Relaxed surfaces of ScRhP (P-62m)

Miller indices refer to the conventional cell with roughly a = 6.4 Å, c = 3.8 Å. A slab's termination, or an adsorbate's site, needn't be the most stable one. Unless it was free, the lattice is the bulk crystal's, which may come from another functional.

A (11-21) slab (9 P, 9 Rh and 9 Sc atoms), relaxed in RPBE with the first 14 atoms held:
27
Lattice="7.5396 0 0 -0.8398 7.4927 0 0 0 21.1012" pbc="T T F"
P 1.266 1.416 6.179
Rh 6.384 7.14 6.567
Sc 4.22 4.719 6.717
Rh 3.494 1.808 7.021
Rh 1.408 3.674 7.021
Sc 6.353 2.127 7.229
Sc 1.406 6.55 7.229
P 6.797 4.771 7.265
P 3.984 7.286 7.265
Rh 1.259 1.408 8.678
P 2.93 3.277 8.684
Sc 6.048 6.764 9.096
Rh 5.296 3.826 9.307
Rh 3.212 5.689 9.307
Sc 4.082 1.049 9.681
Sc 0.587 4.173 9.681
P 6.696 1.868 9.897
P 1.11 6.862 9.897
Rh 3.146 3.518 11.062
P 4.826 5.397 11.299
Rh 5.867 0.262 11.564
Sc 1.177 1.316 11.637
Rh -0.393 5.86 11.564
Sc 5.947 3.109 12.121
Sc 2.427 6.256 12.121
P 3.82 1.424 12.361
P 0.989 3.955 12.361

A (11-21) slab with C added as an adsorbate (1 C, 9 P, 9 Rh and 9 Sc atoms), relaxed in RPBE with the first 15 atoms held:
28
Lattice="7.5396 0 0 -0.8398 7.4927 0 0 0 21.1012" pbc="T T F"
P 3.826 1.432 6.214
P 0.997 3.961 6.214
Sc 5.95 3.119 6.463
Sc 2.436 6.26 6.463
Sc 1.183 1.323 6.948
Rh 5.871 0.265 7.017
Rh -0.391 5.864 7.017
P 4.829 5.401 7.298
Rh 3.149 3.522 7.532
P 6.7 1.871 8.678
P 1.113 6.867 8.678
Sc 4.095 1.063 8.883
Sc 0.6 4.188 8.883
Rh 5.296 3.826 9.294
Rh 3.212 5.689 9.294
Sc 6.023 6.736 9.492
Rh 1.374 1.536 9.639
P 2.999 3.354 9.837
P 6.785 4.694 11.242
P 3.909 7.265 11.242
Sc 6.651 1.94 11.43
Sc 1.187 6.825 11.43
Rh 3.585 1.9 11.533
Rh 1.489 3.774 11.533
Sc 4.179 4.674 11.906
Rh 6.034 6.748 12.231
C 0.562 0.628 12.829
P 1.689 1.889 12.886

A (11-21) slab with C added as an adsorbate (1 C, 9 P, 9 Rh and 9 Sc atoms), relaxed in RPBE with the first 15 atoms held:
28
Lattice="7.5396 0 0 -0.8398 7.4927 0 0 0 21.1012" pbc="T T F"
P 3.826 1.432 6.214
P 0.997 3.961 6.214
Sc 5.95 3.119 6.463
Sc 2.436 6.26 6.463
Sc 1.183 1.323 6.948
Rh 5.871 0.265 7.017
Rh -0.391 5.864 7.017
P 4.829 5.401 7.298
Rh 3.149 3.522 7.532
P 6.7 1.871 8.678
P 1.113 6.867 8.678
Sc 4.095 1.063 8.883
Sc 0.6 4.188 8.883
Rh 5.296 3.826 9.294
Rh 3.212 5.689 9.294
Sc 6.01 6.721 9.511
Rh 1.281 1.432 9.801
P 3.021 3.379 9.86
P 6.764 4.649 11.258
P 3.866 7.24 11.258
Rh 3.473 1.814 11.495
Sc 6.484 1.932 11.453
Rh 1.416 3.653 11.495
Sc 1.197 6.659 11.453
C 1.43 1.6 11.935
Sc 4.121 4.61 11.966
Rh 5.961 6.667 12.239
P 0.66 0.738 13.27

A (11-21) slab (9 P, 9 Rh and 9 Sc atoms), relaxed in RPBE with the first 15 atoms held:
27
Lattice="7.5396 0 0 -0.8398 7.4927 0 0 0 21.1012" pbc="T T F"
P 3.826 1.432 6.214
P 0.997 3.961 6.214
Sc 5.95 3.119 6.463
Sc 2.436 6.26 6.463
Sc 1.183 1.323 6.948
Rh 5.871 0.265 7.017
Rh -0.391 5.864 7.017
P 4.829 5.401 7.298
Rh 3.149 3.522 7.532
P 6.7 1.871 8.678
P 1.113 6.867 8.678
Sc 4.095 1.063 8.883
Sc 0.6 4.188 8.883
Rh 5.296 3.826 9.294
Rh 3.212 5.689 9.294
Sc 6.019 6.731 9.477
Rh 1.243 1.39 9.847
P 2.973 3.325 9.872
P 6.791 4.757 11.331
P 3.971 7.279 11.331
Sc 6.349 2.113 11.36
Sc 1.393 6.544 11.36
Rh 3.482 1.813 11.531
Rh 1.414 3.663 11.531
Sc 4.217 4.716 11.893
Rh 6.361 7.114 12.018
P 1.256 1.404 12.367
